Relaxed point defects in YRhO3 (Cmcm)

Each is one defect in a periodic cell, named by the atoms that it adds and removes. Nearby atoms may have rearranged, and its site needn't be the most stable one. Unless it was free, the lattice is the bulk crystal's, which may come from another functional.

Sr in place of one Y atom (O96Rh32SrY31, charge -1), relaxed in r2SCAN:
160
Lattice="-12.7647 0 0 -6.3824 -9.5864 7.2876 -6.3824 9.5864 7.2876" pbc="T T T"
O -12.765 -0.864 1.822
O -9.567 -0.872 1.822
O -6.382 -0.876 1.822
O -3.197 -0.871 1.822
Sr -12.764 2.389 1.822
Y -9.598 2.371 1.822
Y -6.382 2.358 1.822
Y -3.166 2.371 1.822
O -12.765 -3.494 3.271
O -9.576 -3.499 3.269
O -6.383 -3.509 3.261
O -3.19 -3.499 3.269
O -14.409 1.264 3.331
O -11.121 1.264 3.331
O -7.978 1.296 3.281
O -4.786 1.297 3.281
Rh -6.382 -0.004 3.645
Rh -7.975 4.793 3.644
Rh -4.79 4.793 3.644
Rh -15.967 -0.012 3.661
Rh -12.765 0 3.659
Rh -9.563 -0.012 3.661
O -14.366 -1.31 4.019
O -11.164 -1.311 4.019
O -7.959 -1.32 4.013
O -4.806 -1.32 4.013
O -15.961 3.506 4.03
O -9.569 3.506 4.03
O -6.383 3.491 4.016
O -12.765 3.553 4.104
O -7.977 -3.916 5.442
O -4.79 -3.916 5.442
Y -17.555 -7.157 5.472
Y -14.359 -7.162 5.467
Y -11.171 -7.162 5.467
Y -7.976 -7.157 5.472
O -14.359 -3.92 5.464
O -11.173 -3.92 5.464
Y -15.959 -2.37 5.46
Y -12.765 -2.365 5.463
Y -9.572 -2.37 5.461
Y -6.383 -2.372 5.457
O -15.968 0.871 5.477
O -12.765 0.875 5.477
O -9.563 0.871 5.477
O -6.383 0.87 5.469
Y -14.358 2.429 5.46
Y -11.172 2.429 5.46
Y -7.976 2.424 5.465
Y -4.789 2.425 5.465
O -14.36 5.671 5.49
O -11.172 5.671 5.49
O -7.977 5.667 5.468
O -4.79 5.667 5.468
O -6.382 -6.033 6.828
O -15.951 -6.081 6.903
O -12.765 -6.096 6.917
O -9.578 -6.081 6.903
O -17.551 -1.302 6.919
O -14.36 -1.298 6.918
O -11.17 -1.298 6.918
O -7.978 -1.302 6.919
O -15.96 3.489 6.923
O -12.765 3.483 6.95
O -9.569 3.489 6.923
O -6.383 3.491 6.92
O -17.547 8.276 6.913
O -14.341 8.266 6.919
O -11.189 8.266 6.919
O -7.984 8.276 6.913
Rh -17.543 -4.769 7.273
Rh -14.357 -4.794 7.289
Rh -11.172 -4.794 7.289
Rh -7.986 -4.768 7.273
Rh -19.147 -0.006 7.289
Rh -15.958 -0.005 7.291
Rh -12.765 -0.001 7.29
Rh -9.572 -0.005 7.291
Rh -17.552 4.793 7.291
Rh -14.361 4.785 7.299
Rh -11.169 4.785 7.299
Rh -7.977 4.793 7.291
Rh -12.765 9.582 7.287
O -17.504 -8.322 7.602
O -8.026 -8.322 7.601
O -19.147 -3.477 7.649
O -14.361 -8.29 7.651
O -11.169 -8.289 7.651
O -15.943 -3.482 7.652
O -12.765 -3.491 7.66
O -9.586 -3.482 7.652
O -17.554 1.295 7.661
O -14.364 1.294 7.66
O -11.165 1.294 7.66
O -7.975 1.295 7.661
O -19.147 6.093 7.66
O -15.958 6.088 7.663
O -12.765 6.078 7.67
O -9.572 6.088 7.663
O -14.349 -5.674 9.11
O -11.179 -5.674 9.11
O -17.421 -5.567 9.11
O -8.107 -5.567 9.109
Y -17.55 -2.437 9.11
Y -14.36 -2.427 9.11
Y -11.169 -2.427 9.11
Y -7.979 -2.437 9.11
O -19.147 -0.883 9.11
O -15.957 -0.882 9.11
O -12.764 -0.879 9.11
O -9.571 -0.883 9.11
Y -19.147 2.364 9.11
Y -15.957 2.36 9.11
Y -12.764 2.359 9.11
Y -9.571 2.36 9.11
O -20.74 3.914 9.11
O -17.552 3.914 9.11
O -14.366 3.901 9.109
O -11.162 3.901 9.11
Y -17.551 7.176 9.11
Y -14.36 7.16 9.11
Y -11.17 7.16 9.11
Y -7.979 7.175 9.11
O -19.147 -3.477 10.57
O -15.943 -3.482 10.567
O -12.765 -3.492 10.56
O -9.586 -3.483 10.567
O -20.74 1.294 10.559
O -17.554 1.295 10.559
O -14.364 1.294 10.559
O -11.165 1.294 10.56
Rh -20.751 -4.768 10.946
Rh -17.543 -4.768 10.947
Rh -19.147 -0.006 10.931
Rh -15.958 -0.005 10.929
Rh -12.765 -0.001 10.93
Rh -9.572 -0.005 10.929
Rh -20.742 4.792 10.929
Rh -17.552 4.792 10.929
Rh -14.361 4.785 10.92
Rh -11.169 4.785 10.921
O -20.743 -1.302 11.302
O -17.551 -1.302 11.302
O -14.36 -1.298 11.303
O -11.171 -1.298 11.303
O -22.334 3.489 11.297
O -19.147 3.492 11.3
O -15.96 3.489 11.297
O -12.765 3.483 11.271
O -22.328 0.871 12.743
O -15.968 0.871 12.743
O -12.766 0.876 12.743
Y -22.337 -2.37 12.76
Y -19.148 -2.371 12.762
Y -15.959 -2.37 12.76
Y -12.766 -2.365 12.758
O -19.148 0.87 12.751
Rh -22.328 -0.012 14.559
Rh -15.967 -0.012 14.559
Rh -12.765 0 14.561

Sr in place of one Y atom (O96Rh32SrY31, atomic moments summing to 1 μB), relaxed in r2SCAN:
160
Lattice="-12.7647 0 0 -6.3824 -9.5864 7.2876 -6.3824 9.5864 7.2876" pbc="T T T"
O -12.763 -0.858 1.822
O -9.568 -0.862 1.822
O -6.382 -0.868 1.822
O -3.196 -0.864 1.822
Sr -12.763 2.388 1.822
Y -9.593 2.369 1.822
Y -6.381 2.366 1.822
Y -3.17 2.367 1.822
O -12.765 -3.491 3.272
O -9.572 -3.495 3.271
O -6.383 -3.505 3.266
O -3.192 -3.495 3.271
O -14.406 1.271 3.33
O -11.122 1.271 3.331
O -7.98 1.303 3.278
O -4.785 1.303 3.279
Rh -14.36 -4.789 3.642
Rh -11.17 -4.789 3.642
Rh -6.383 0.003 3.644
Rh -15.967 -0.006 3.66
Rh -12.764 0.003 3.657
Rh -9.563 -0.006 3.66
O -14.366 -1.304 4.018
O -11.163 -1.304 4.018
O -7.96 -1.313 4.014
O -4.806 -1.314 4.013
O -15.952 3.513 4.025
O -9.577 3.513 4.024
O -6.382 3.5 4.013
O -12.765 3.576 4.097
Y -14.357 -7.156 5.466
Y -11.173 -7.157 5.466
Y -7.978 -7.163 5.466
Y -4.787 -7.163 5.466
O -14.361 -3.917 5.465
O -11.171 -3.917 5.465
O -7.975 -3.925 5.452
O -4.791 -3.924 5.452
Y -15.957 -2.364 5.459
Y -12.766 -2.363 5.462
Y -9.574 -2.365 5.459
Y -6.383 -2.363 5.455
O -15.97 0.874 5.476
O -12.765 0.875 5.476
O -9.561 0.872 5.475
O -6.383 0.876 5.466
Y -14.36 2.423 5.466
Y -11.169 2.424 5.465
Y -7.975 2.43 5.466
Y -4.79 2.43 5.466
O -14.358 5.662 5.479
O -11.173 5.662 5.479
O -7.979 5.67 5.466
O -4.788 5.669 5.466
O -6.382 -6.01 6.835
O -15.959 -6.075 6.907
O -12.765 -6.087 6.919
O -9.57 -6.075 6.907
O -17.552 -1.297 6.917
O -14.36 -1.295 6.918
O -11.169 -1.295 6.918
O -7.978 -1.297 6.917
O -15.957 3.496 6.921
O -12.764 3.488 6.945
O -9.572 3.496 6.921
O -6.382 3.498 6.919
O -17.545 8.283 6.914
O -14.342 8.273 6.918
O -11.189 8.273 6.918
O -7.983 8.283 6.914
Rh -12.765 -9.584 7.288
Rh -17.546 -4.764 7.28
Rh -14.359 -4.79 7.289
Rh -11.17 -4.79 7.289
Rh -7.983 -4.764 7.28
Rh -15.957 0.001 7.289
Rh -12.765 0.002 7.291
Rh -9.572 0 7.29
Rh -6.382 0.003 7.287
Rh -17.552 4.797 7.29
Rh -14.361 4.79 7.293
Rh -11.168 4.79 7.294
Rh -7.977 4.798 7.29
O -17.505 -8.315 7.601
O -8.024 -8.315 7.601
O -14.363 -8.284 7.653
O -11.167 -8.284 7.652
O -19.147 -3.473 7.651
O -15.95 -3.482 7.652
O -12.764 -3.491 7.659
O -9.579 -3.482 7.652
O -17.553 1.301 7.659
O -14.362 1.299 7.659
O -11.166 1.298 7.659
O -7.977 1.3 7.659
O -19.147 6.096 7.659
O -15.955 6.092 7.66
O -12.765 6.082 7.665
O -9.574 6.092 7.66
O -14.354 -5.669 9.11
O -11.172 -5.67 9.109
O -17.43 -5.546 9.11
O -8.097 -5.546 9.109
Y -17.549 -2.413 9.109
Y -14.359 -2.422 9.109
Y -11.171 -2.422 9.109
Y -7.979 -2.414 9.109
O -19.147 -0.868 9.109
O -15.953 -0.873 9.11
O -12.764 -0.874 9.11
O -9.575 -0.872 9.11
Y -19.146 2.372 9.109
Y -15.957 2.368 9.109
Y -12.764 2.366 9.109
Y -9.57 2.369 9.109
O -20.741 3.923 9.11
O -17.551 3.923 9.11
O -14.363 3.921 9.109
O -11.164 3.92 9.109
Y -17.552 7.18 9.109
Y -14.359 7.169 9.109
Y -11.17 7.169 9.109
Y -7.977 7.181 9.109
O -19.147 -3.474 10.567
O -15.95 -3.482 10.567
O -12.764 -3.492 10.56
O -9.579 -3.482 10.567
O -20.741 1.3 10.56
O -17.553 1.3 10.56
O -14.362 1.299 10.56
O -11.166 1.299 10.56
Rh -20.747 -4.764 10.939
Rh -17.546 -4.763 10.939
Rh -14.359 -4.79 10.93
Rh -11.17 -4.79 10.93
Rh -19.147 0.003 10.932
Rh -15.957 0 10.93
Rh -12.764 0.002 10.928
Rh -9.573 0 10.93
Rh -14.361 4.79 10.925
Rh -11.169 4.79 10.925
O -20.743 -1.297 11.302
O -17.552 -1.297 11.302
O -14.36 -1.295 11.302
O -11.17 -1.295 11.302
O -22.337 3.496 11.298
O -19.147 3.499 11.3
O -15.958 3.496 11.298
O -12.765 3.488 11.274
O -22.326 0.873 12.744
O -15.97 0.874 12.743
O -12.765 0.875 12.743
Y -22.339 -2.364 12.76
Y -19.148 -2.363 12.764
Y -15.956 -2.363 12.761
Y -12.765 -2.363 12.758
O -19.148 0.876 12.752
Rh -22.328 -0.006 14.559
Rh -15.967 -0.007 14.558
Rh -12.765 0.003 14.561
